Relaxed structures: amorphous As23Te41Se36

A learned potential made each cell by melting and quenching, and DFT then relaxed it at 0 K.

A cell of the glass, with its volume free (As22Se35Te40), relaxed in r2SCAN+rVV10:
97
Lattice="14.6649 0 0 0 14.6649 0 0 0 14.6649" pbc="T T T"
As 10.481 13.845 0.13
As 13.03 4.982 0.229
Te 11.653 9.812 0.178
Te 5.003 6.276 0.529
Se 4.407 12.694 0.594
Se 5.535 3.722 1.001
Te 9.091 5.97 1.313
Te 1.202 10.62 1.377
Te 2.386 3.469 1.55
Se 12.97 7.18 1.495
Se 7.199 0.721 1.64
As 6.627 12.956 1.695
Se 13.099 0.76 1.933
Te 13.214 11.283 1.993
Te 10.341 3.573 2.062
Se 0.05 3.837 2.139
Se 10.412 12.905 2.377
Se 6.148 10.127 2.545
Se 3.381 1.146 2.707
Se 8.482 9.94 2.776
Te 6.849 6.486 2.964
Te 1.691 14.03 3.086
Te 11.179 7.169 3.426
As 2.849 7.618 3.395
As 11.612 14.556 3.643
Se 2.137 9.988 3.702
As 6.498 0.918 3.936
As 11.984 4.615 3.894
Te 3.595 4.676 3.93
Se 5.796 13.272 3.941
Te 13.663 8.183 4.748
As 8.686 11.401 4.704
Te 1.244 6.049 4.788
Se 14.206 2.254 4.917
As 5.318 10.052 4.917
Se 8.741 0.758 4.962
Se 10.917 10.622 5.029
As 8.636 4.145 5.119
Se 4.655 7.691 5.057
Se 8.462 6.523 5.178
Te 12.862 12.72 5.267
Te 0.542 14.56 5.618
Se 10.922 4.141 5.947
Te 3.276 2.263 6.122
Se 7.347 9.944 6.195
Te 3.031 12.343 6.202
Te 4.561 14.576 6.926
As 8.132 1.183 7.249
Te 13.803 3.215 7.232
Se 7.725 3.587 7.292
Te 13.425 9.036 7.388
As 9.94 8.233 7.604
Se 10.472 0.918 7.902
Te 1.824 3.32 8.224
Te 3.831 10.609 8.313
Te 9.939 10.779 8.49
Se 7.97 7.332 8.697
Te 0.762 7.618 8.67
Se 14.331 13.437 8.875
Te 5.924 12.284 9.087
Se 11.324 6.991 9.196
Se 3.882 6.381 9.252
Te 14.443 5.4 9.977
As 10.109 1.796 10.111
Te 1.926 13.611 10.064
As 4.405 4.189 10.158
Te 7.876 10.708 10.333
Se 6.847 4.314 10.383
As 9.346 6.581 10.516
Te 12.736 1.802 10.717
Te 4.999 8.135 10.734
Te 12.625 13.044 10.736
Te 5.916 1.111 10.754
Te 12.727 10.275 10.763
Te 1.729 1.389 11.324
Se 9.539 14.409 11.262
Se 2.132 10.443 11.738
Se 4.874 13.747 11.973
As 13.42 6.745 12.071
Te 9.794 8.73 12.097
Se 3.634 4.535 12.405
As 2.926 8.299 12.381
As 7.798 0.701 12.616
As 7.118 4.469 12.789
Se 11.599 5.381 12.817
Te 14.501 10.08 12.919
Se 8.851 2.832 13.114
As 5.232 2.977 13.383
Te 12.446 1.91 13.451
Te 6.192 10.33 13.55
Se 10.327 11.773 13.597
Te 7.663 7.925 13.695
Se 0.286 5.889 13.781
Te 1.734 0.531 13.943
As 4.381 0.14 14.129
Se 4.144 9.034 14.405
As 12.941 14.126 14.555

A cell of the glass, with its volume free (As24Se37Te42), relaxed in r2SCAN+rVV10:
103
Lattice="14.9714 0 0 0 14.9714 0 0 0 14.9714" pbc="T T T"
Se 1.561 8.914 0.043
As 3.265 12.324 0.004
Te 2.038 0.302 0.092
Se 7.49 1.662 0.054
Te 10.959 9.855 0.249
As 1.574 5.586 0.451
As 6.844 11.127 0.572
Te 13.969 12.256 0.698
Te 9.979 13.794 0.695
Se 9.828 4.9 0.846
Se 5.436 13.118 0.775
Te 14.64 3.711 0.91
Se 3.723 4.652 0.999
Se 12.983 8.717 1.397
Se 1.478 1.865 2.031
Te 7.052 3.302 1.969
As 10.759 11.726 2.12
Se 2.197 12.013 2.167
As 1.726 8.847 2.477
Se 1.14 6.48 2.646
Te 8.243 11.181 2.852
Te 13.818 0.481 2.966
Te 4.325 8.945 2.963
Te 5.1 1.562 3.086
As 12.031 8.066 3.53
Se 12.495 5.705 3.636
As 4.093 11.49 3.565
Te 6.804 14.341 3.625
As 10.15 1.159 3.721
Te 5.138 5.643 4.25
Se 11.78 14.4 4.214
Te 10.234 4.904 4.768
Te 8.103 7.634 4.75
Te 3.533 3.524 4.856
Se 13.972 8.49 4.889
Te 0.199 1.78 5.102
Te 14.055 11.028 5.066
Se 8.519 0.253 5.268
Se 11.164 2.597 5.364
Se 2.601 11.295 5.482
As 2.717 13.696 5.787
Te 1.21 5.099 5.976
Te 11.435 11.334 6.046
Se 7.443 3.747 6.106
As 6.63 6.015 6.53
Te 5.448 9.01 6.742
Te 8.228 9.422 6.865
Te 0.424 14.087 7.023
Se 6.111 13.039 7.128
Te 2.525 7.246 7.185
Se 11.319 9.12 7.258
As 14.182 2.238 7.649
Se 12.771 4.126 7.821
Se 4.224 1.058 7.934
Se 1.346 3.297 7.946
As 3.893 13.603 7.957
As 8.651 3.88 8.218
Te 4.702 4.671 8.444
Te 0.484 8.761 8.422
As 6.536 0.66 8.509
Se 8.682 6.144 8.506
Se 9.021 12.07 8.75
Se 0.745 12.185 8.825
Te 11.761 14.591 8.875
Te 4.213 10.017 8.996
As 14.676 6.379 9.189
As 12.538 9.254 9.388
As 6.629 12.19 9.437
Te 11.021 2.785 9.46
Se 12.363 6.9 9.7
Se 12.412 12.273 9.795
Te 6.675 2.976 10.013
Se 6.276 14.328 10.522
Se 4.549 6.08 10.575
Se 7.49 8.443 10.646
Te 2.15 1.851 10.731
As 10.272 11.838 10.833
Te 13.031 1.098 10.879
As 0.365 13.37 10.925
As 6.951 6.122 11.11
Se 10.78 9.497 11.066
As 5.356 9.208 11.338
Te 8.975 1.576 11.378
Se 0.707 6.332 11.41
Se 2.517 14.421 11.486
As 14.048 4.722 12.133
Se 10.037 5.455 12.086
Se 5.991 11.335 12.199
Se 0.812 11.366 12.175
Te 0.511 2.604 13.04
Te 11.457 0.019 13.104
As 8.947 3.532 13.214
Te 13.484 10.871 13.304
Te 4.232 3.837 13.573
Te 6.472 6.256 13.768
Te 8.505 12.241 13.828
Te 5.065 1.283 14.126
As 10.334 6.608 14.178
Te 3.772 9.789 14.192
Se 13.54 5.64 14.267
Se 8.282 7.94 14.403
Te 14.256 14.668 14.359
Te 10.941 2.657 14.689

A cell of the glass, with its volume free (As22Se35Te40), relaxed in r2SCAN+rVV10:
97
Lattice="14.6005 0 0 0 14.6005 0 0 0 14.6005" pbc="T T T"
Te 7.514 0.046 0.1
Se 7.603 9.268 0.234
Se 13.33 7.585 0.28
Te 0.56 10.648 0.724
Se 0.64 5.187 1.014
Se 2.772 11.866 1.135
As 9.655 4.478 1.358
As 6.247 6.068 1.419
Te 1.025 1.097 1.523
Se 4.096 5.167 2.083
Te 4.31 2.62 2.218
Se 7.452 4.147 2.279
Te 9.597 12.011 2.301
As 6.866 9.778 2.44
Se 4.656 8.795 2.496
Se 10.43 2.601 2.645
As 12.826 3.146 2.799
Se 10.602 9.397 2.773
Te 8.017 14.385 2.771
As 13.771 14.402 2.815
As 3.344 10.746 3.17
Te 5.503 12.358 3.38
Se 4.14 14.522 3.683
Te 8.229 7.973 3.827
Te 12.786 5.501 3.935
Se 0.49 12.958 4.195
Se 13.21 1.476 4.506
Te 13.761 9.208 4.556
Te 11.162 12.707 4.703
As 11.307 10.01 4.984
Te 1.746 3.646 5.085
Te 5.835 6.926 5.066
Te 10.117 5.21 5.17
Te 7.606 2.151 5.532
Te 2.222 14.329 5.544
Te 8.307 11.678 5.83
Te 4.256 3.713 6.145
Te 9.979 0.996 6.47
As 10.884 7.287 6.632
As 4.502 11.828 6.604
Te 7.496 5.563 6.826
Se 3.041 9.918 6.827
Se 6.332 10.279 6.834
As 6.209 0.396 7.002
Te 0.462 5.268 6.984
Se 14.301 9.007 7.031
As 0.933 11.087 7.158
Te 11.529 3.249 7.404
Se 4.164 1.576 7.645
Se 8.717 7.727 7.636
Te 12.057 12.735 7.608
Se 0.246 14.472 7.671
Te 9.677 11.513 8.294
Se 12.023 6.389 8.641
Se 4.309 13.015 8.729
Te 3.227 6.238 8.766
Te 7.805 0.73 9.139
Te 1.033 4.03 9.341
Te 13.269 2.152 9.375
Se 0.81 11.258 9.553
As 1.231 13.665 9.696
Te 5.778 7.154 9.819
Te 8.731 4.219 9.901
As 10.66 7.961 9.884
Se 1.918 8.18 9.855
Te 5.96 3.947 10.264
Se 6.866 10.713 10.31
As 4.434 11.144 10.305
Se 6.107 1.4 10.934
Se 13.859 14.103 11.093
Te 12.511 9.198 11.346
Te 9.424 6.349 11.607
Te 11.858 3.113 11.673
Se 9.992 0.303 11.843
As 11.131 12.687 11.784
Se 0.969 7.371 11.855
As 7.393 12.26 12.035
Se 4.171 12.678 12.134
Se 13.279 5.232 12.182
As 6.459 7.853 12.369
As 0.935 2.882 12.504
Se 2.594 1.188 12.59
Se 2.932 6.227 12.692
Se 0.642 10.847 12.81
Se 9.414 11.244 12.801
Se 4.425 9.142 12.895
As 14.546 13.187 13.237
Te 6.105 5.446 13.424
Te 9.247 3.273 13.612
Te 11.348 8.735 13.796
Te 5.68 11.176 13.86
Se 12.246 12.721 13.907
As 2.261 4.361 14.073
As 10.028 0.804 14.206
Te 4.628 1.799 14.167
Te 13.716 1.869 14.155
As 13.005 5.19 14.583

A cell of the glass, with its volume free (As24Se37Te42), relaxed in r2SCAN+rVV10:
103
Lattice="14.9088 0 0 0 14.9088 0 0 0 14.9088" pbc="T T T"
Se 7.289 9.703 0.128
As 13.612 12.587 0.142
Te 4.377 13.682 0.468
Te 13.971 5.953 0.656
As 7.709 7.416 0.655
Se 3.717 11.143 0.763
Se 8.328 4.139 1.038
Te 5.832 3.761 1.194
Te 11.283 6.265 1.239
As 14.05 9.291 1.233
Te 12.433 14.676 1.313
Te 7.691 0.137 1.539
Te 5.498 7.018 2.035
As 2.046 1.573 2.107
Se 13.835 11.493 2.304
Se 1.387 14.16 2.281
Se 11.063 8.622 2.398
Te 9.946 2.48 2.451
As 6.88 11.918 2.578
Se 2.025 4.995 2.686
Se 14.736 2.237 2.818
Se 0.793 8.491 2.845
Te 9.568 12.159 2.906
As 14.876 6.203 3.119
As 14.201 14.834 3.333
Se 8.422 6.47 3.743
Se 6.454 10.105 4.112
Se 2.814 11.123 4.128
Se 5.766 13.489 4.065
Se 3.234 1.946 4.307
Se 11.177 3.861 4.324
As 9.724 8.431 4.426
Te 9.282 0.613 4.567
As 2.419 4.09 4.962
Te 6.257 3.795 5.185
Te 14.243 9.97 5.322
As 4.919 11.57 5.296
Se 0.098 3.612 5.595
Te 10.124 11.501 5.572
As 7.961 5.625 5.936
Se 11.332 7.537 5.97
As 10.463 2.458 6.161
As 1.717 10.7 6.216
Te 1 14.1 6.331
Se 12.389 0.981 6.445
Se 2.723 8.487 6.475
Te 6.235 7.429 6.845
Se 3.54 14.396 6.771
Te 9.58 13.822 6.987
Te 14.759 5.571 7.163
Te 13.005 11.701 7.167
Se 8.206 9.02 7.283
Te 6.976 2.201 7.379
Se 7.086 13.404 7.529
As 9.887 7.354 7.965
Te 11.532 4.539 8.289
Te 4.188 5.131 8.346
As 1.965 7.784 8.646
Te 13.162 1.963 8.722
Te 2.678 2.87 8.789
As 7.546 4.298 8.914
Se 14.687 8.736 8.915
Te 0.245 14.617 8.92
Te 5.002 10.761 8.952
Te 3.923 13.332 9.069
Te 0.051 11.354 9.158
Se 11.05 8.682 9.558
Te 0.388 4.192 9.674
Se 9.665 3.795 9.911
Se 8.498 0.65 9.986
Se 9.391 11.939 9.957
As 7.455 13.365 9.963
Te 3.309 9.256 10.459
Te 12.34 6.539 10.758
As 5.119 5.575 10.865
Se 6.521 3.613 10.992
Se 7.189 9.161 11.164
Te 10.768 0.41 11.294
Te 13.011 11.455 11.479
Te 1.52 6.096 11.707
Te 8.715 7.228 11.855
Se 3.932 0.843 12.007
As 1.391 0.853 12.024
As 8.817 10.749 11.974
Se 3.428 4.527 12.209
As 14.471 9.341 12.223
Te 12.916 3.955 12.269
Se 13.557 0.057 12.491
Se 1.416 13.485 12.762
As 3.84 13.48 12.764
Se 12.635 7.972 12.936
Te 7.289 12.65 13.091
Te 10.465 4.207 13.488
Se 7.133 6.161 13.555
Te 10.038 1.402 13.705
As 13.564 1.829 14.051
Se 1.064 2.169 14.061
As 5.021 9.918 14.081
Te 11.575 11.18 14.053
Se 0.583 10.027 14.308
Te 6.01 1.338 14.586
Te 3.842 7.67 14.847
Te 9.437 13.249 14.842

A cell of the glass, with its volume free (As22Se35Te40), relaxed in r2SCAN+rVV10:
97
Lattice="14.6096 0 0 0 14.6096 0 0 0 14.6096" pbc="T T T"
Se 2.626 1.237 0.25
As 8.538 9.007 0.292
As 0.546 2.603 0.514
As 2.254 10.347 0.556
Te 10.842 13.438 0.657
Te 6.299 2.603 1.105
Te 13.395 0.057 1.318
Se 12.951 4.689 1.429
Te 0.37 6.306 1.412
As 1.945 13.798 1.356
As 13.318 11.13 1.491
Te 11.951 8.842 1.715
Se 7.787 7.565 2.09
Se 4.131 12.941 2.205
Se 0.867 10.54 2.501
Te 4.015 3.484 2.559
Te 9.365 5.475 2.609
Te 3.283 7.689 2.722
Te 10.834 2.653 2.87
Te 7.219 14.597 3.102
Te 9.21 11.666 3.309
Te 6.628 10.585 3.398
Se 12.584 12.295 3.499
Se 1.128 3.684 3.803
Te 5.063 5.763 3.76
As 10.364 9.274 3.779
As 3.091 13.066 4.396
Se 0.309 0.057 4.62
Se 1.526 7.269 4.551
Te 9.026 1.452 4.661
As 1.833 1.916 5.094
Te 10.103 6.052 5.22
Te 12.342 10.32 5.197
Se 6.985 8.901 5.284
Se 3.886 10.988 5.291
Te 11.915 3.06 5.409
As 6.506 13.372 5.418
Se 4.483 0.054 5.584
Te 12.628 0.396 5.734
Te 6.632 3.563 5.715
Te 12.666 7.148 5.745
Se 2.589 7.912 6.538
Te 4.254 4.657 6.739
Se 7.578 0.194 7.038
Te 1.965 10.354 6.968
As 7.511 10.502 7.055
Te 9.912 13.555 7.461
Te 0.799 2.262 7.57
As 8.238 4.619 7.599
Se 9.515 9.291 7.784
As 1.239 4.828 7.89
Se 2.076 13.505 7.975
Te 13.314 5.679 8.095
Se 6.87 6.545 8.13
Te 12.88 12.546 8.248
As 3.441 1.414 8.695
Se 6.038 9.835 8.785
Te 4.328 12.125 8.901
Se 4.334 3.656 9.165
As 8.364 7.961 9.451
Te 7.633 3.06 9.627
Te 14.313 8.122 9.736
Te 10.311 2.323 9.787
Se 10.285 6.451 9.811
Te 5.759 14.382 9.803
Se 9.863 14.427 9.842
Se 13.569 14.437 9.798
Te 11.708 10.72 10.122
Te 3.496 7.461 10.169
As 1.254 13.58 10.206
Te 0.775 4.307 10.425
Se 2.306 1.079 10.839
As 1.28 6.698 11.356
Te 0.862 10.174 11.591
As 11.048 7.743 11.719
As 5.477 6.884 11.845
Te 8.369 11.178 11.888
Se 13.201 11.421 12.018
Se 6 10.312 12.185
Se 5.119 4.54 12.392
Te 5.297 0.531 12.503
Se 12.555 6.053 12.56
Se 8.504 3.709 12.754
Se 11.365 14.133 12.818
Se 13.99 2.339 13.004
Te 7.986 0.534 13.087
Te 8.822 7.175 13.057
As 13.721 14.57 13.284
Se 0.76 8.877 13.835
Se 1.895 12.442 13.957
Se 8.246 12.709 13.971
Se 4.769 7.612 14.072
Se 10.328 3.46 14.248
As 6.748 4.693 14.19
Te 1.787 4.786 14.182
As 6.062 9.597 14.488
As 11.235 5.733 14.596

A cell of the glass, with its volume free (As24Se37Te42), relaxed in r2SCAN+rVV10:
103
Lattice="14.9295 0 0 0 14.9295 0 0 0 14.9295" pbc="T T T"
As 13.433 1.254 0.093
Te 9.324 9.65 0.128
Te 13.786 10.181 0.498
Se 2.936 12.497 0.456
Te 5.96 14.739 0.619
Se 13.197 13.911 0.818
Se 3.261 1.333 0.867
Se 1.14 6.865 1.044
Te 1.142 2.792 1.181
Te 10.038 5.302 1.207
Se 6.937 5.64 1.238
As 5.264 12.258 1.22
Te 12.451 6.727 1.435
As 9.99 0.766 1.821
Se 11.992 2.149 1.822
As 2.132 14.336 1.798
Se 7.441 9.495 1.955
As 10.809 10.583 2.125
As 5.186 5.092 2.831
Se 8.521 2.13 3.183
As 8.543 7.689 3.237
Te 8.884 11.96 3.239
Te 6.645 0.387 3.296
Se 4.768 7.348 3.443
Se 10.809 8.629 3.522
Se 1.864 10.243 3.461
Se 3.612 13.702 3.593
As 0.928 3.067 3.828
As 12.468 4.787 3.876
Se 10.181 4.853 4.246
As 0.322 8.488 4.155
Te 10.868 13.685 4.186
Se 14.597 1.06 4.448
Se 3.134 2.46 4.484
Se 6.528 4.699 4.84
Te 5.199 10.871 4.917
Se 1.917 6.994 5.31
As 2.68 0.192 5.398
Te 12.51 2.217 5.389
Se 13.138 6.432 5.525
Se 7.929 8.182 5.498
As 14.688 11.961 5.484
As 5.886 6.853 5.688
As 2.764 10.368 5.707
Se 14.359 9.653 6.117
Se 4.743 14.772 6.574
Se 1.813 12.445 6.665
Te 10.875 12.372 6.66
Se 0.512 4.135 6.868
Se 11.152 8.66 7.239
Te 8.225 2.642 7.308
As 11.48 6.323 7.317
As 0.573 6.617 7.326
Se 4.174 3.708 7.471
Te 13.392 12.984 7.544
Se 8.52 14.852 7.502
Te 5.968 10.693 7.579
Te 13.406 2.796 7.999
Te 7.413 5.577 8.063
Se 1.665 1.099 8.275
Te 3.922 8.859 8.328
As 2.109 3.514 8.727
As 3.934 0.518 8.8
Se 2.26 6.557 9.049
Te 9.447 9.286 9.095
As 9.871 3.37 9.249
As 5.387 4.593 9.386
Se 11.09 1.299 9.565
Te 13.017 6.25 9.589
Se 3.33 13.348 9.785
As 8.994 14.913 9.805
As 6.486 2.392 9.903
Te 14.57 8.483 10.111
Te 6.02 12.613 10.191
As 10.176 12.706 10.176
Te 6.036 8.449 10.388
Se 14.533 3.084 10.994
Se 8.321 3.362 11.121
Te 12.866 10.397 11.109
Se 8.369 11.475 11.125
Te 9.98 7.454 11.208
As 13.91 0.821 11.388
Te 2.607 2.731 11.811
Te 2.803 5.559 12.005
Te 3.711 8.754 11.974
Te 5.226 1.846 12.238
Te 4.414 12.757 12.472
Te 12.142 4.137 12.637
Te 11.143 13.355 12.588
Te 7.611 7.69 12.742
Se 11.886 1.372 12.864
Se 0.652 0.278 13.052
Te 12.053 9.01 13.35
Se 9.951 5.263 13.512
Te 8.588 13.922 13.727
Te 14.676 12.867 13.856
Se 5.951 11.231 14.085
Te 6.239 3.883 14.32
Te 9.039 1.625 14.426
Te 4.829 8.186 14.415
Te 14.247 5.5 14.519
Te 3.821 5.379 14.607
Te 1.345 9.123 14.84
